Relaxed structures from a DFT study of cleavage through a sheet of Re on Cu sites in the (111) plane of Cu (Fm-3m); 4.52 Re per nm² or 1 per 4 primitive cells of the plane, neutral cell, cut between atomic planes 2.06 Å apart

They can include metastable forms, forms that only their symmetry keeps from distorting, and reference structures, such as a clean host or a free molecule. Many lattices were held, and may come from another functional. Learned potentials proposed many of the starting structures, and made any amorphous part.

A slab (27 Cu and 1 Re atoms), relaxed in r2SCAN with the first 4 atoms held:
28
Lattice="5.0534 0 0 2.5267 4.3764 0 0 0 24.9" pbc="T T F"
Cu 1.263 0.729 12.439
Cu 3.79 0.729 12.439
Cu 2.526 2.917 12.439
Cu 5.053 2.917 12.439
Cu 1.263 0.729 6.294
Cu 3.79 0.73 6.294
Cu 2.527 2.916 6.294
Cu 5.052 2.916 6.294
Cu 2.526 1.458 8.337
Cu 5.053 1.458 8.337
Cu 3.79 3.647 8.337
Cu 6.316 3.646 8.335
Cu 3.79 2.187 10.382
Cu 6.316 2.189 10.386
Cu 5.054 4.375 10.386
Cu 7.579 4.375 10.386
Cu 2.531 1.461 14.499
Cu 5.048 1.461 14.499
Cu 3.79 3.64 14.499
Cu 6.316 3.646 14.501
Cu 1.263 2.187 16.557
Cu 3.79 2.187 16.586
Cu 2.526 4.376 16.557
Cu 5.053 4.376 16.557
Re 1.263 0.729 18.632
Cu 3.79 0.708 18.665
Cu 2.508 2.927 18.665
Cu 5.071 2.927 18.665

A slab (27 Cu and 1 Re atoms, net moment 2.7 μB), relaxed in r2SCAN with the first 4 atoms held:
28
Lattice="5.0534 0 0 2.5267 4.3764 0 0 0 24.9" pbc="T T F"
Cu 1.263 0.729 12.439
Cu 3.79 0.729 12.439
Cu 2.526 2.917 12.439
Cu 5.053 2.917 12.439
Cu 1.263 0.729 6.292
Cu 3.79 0.729 6.293
Cu 2.526 2.917 6.293
Cu 5.053 2.917 6.293
Cu 2.526 1.458 8.336
Cu 5.053 1.458 8.336
Cu 3.79 3.647 8.336
Cu 6.316 3.646 8.334
Cu 3.79 2.187 10.382
Cu 6.316 2.189 10.385
Cu 5.054 4.375 10.385
Cu 7.578 4.375 10.385
Cu 2.53 1.461 14.5
Cu 5.049 1.461 14.5
Cu 3.79 3.641 14.5
Cu 6.316 3.646 14.495
Cu 3.79 2.187 16.585
Cu 6.316 2.195 16.551
Cu 5.059 4.372 16.551
Cu 7.573 4.372 16.551
Re 1.263 0.729 18.646
Cu 3.79 0.719 18.688
Cu 2.518 2.922 18.688
Cu 5.061 2.922 18.688

A periodic cell of the crystal with a sheet of the guest (Cu27Re), relaxed in r2SCAN with its height free:
{"group": "R-3m", "cell": {"a": 5.053, "c": 43.666}, "sites": [["Cu", "6c", 0, 0, 0.1429], ["Cu", "6c", 0, 0, 0.2855], ["Cu", "6c", 0, 0, 0.4293], ["Cu", "9e", 0, 0.5, 0], ["Cu", "18h", 0.0004, 0.5002, 0.857], ["Cu", "18h", 0.0009, 0.5004, 0.429], ["Cu", "18h", 0.0015, 0.5008, 0.2849], ["Re", "3a", 0, 0, 0]]}
